Relaxed crystal structures

Na3OI (Pm-3m), relaxed in r2SCAN+rVV10:
{"group": "Pm-3m", "cell": {"a": 4.641}, "sites": [["Na", "3c", 0, 0.5, 0.5], ["O", "1b", 0.5, 0.5, 0.5], ["I", "1a", 0, 0, 0]]}

Na3AuO (Pm-3m), relaxed in r2SCAN+rVV10:
{"group": "Pm-3m", "cell": {"a": 4.512}, "sites": [["Na", "3c", 0, 0.5, 0.5], ["O", "1b", 0.5, 0.5, 0.5], ["Au", "1a", 0, 0, 0]]}

LiRaF3 (P63/mmc), relaxed in r2SCAN+rVV10:
{"group": "P6_3/mmc", "cell": {"a": 5.728, "c": 9.366}, "sites": [["Ra", "2a", 0, 0, 0], ["Ra", "2c", "1/3", "2/3", 0.25], ["Li", "4f", "1/3", "2/3", 0.6183], ["F", "6g", 0.5, 0, 0], ["F", "6h", 0.828, 0.656, 0.25]]}

LiRaF3 (R-3m), relaxed in r2SCAN+rVV10:
{"group": "R-3m", "cell": {"a": 5.729, "c": 21.076}, "sites": [["Ra", "3a", 0, 0, 0], ["Ra", "6c", 0, 0, 0.22], ["Li", "3b", 0, 0, 0.5], ["Li", "6c", 0, 0, 0.3841], ["F", "9e", 0.5, 0, 0], ["F", "18h", 0.172, 0.828, 0.1106]]}
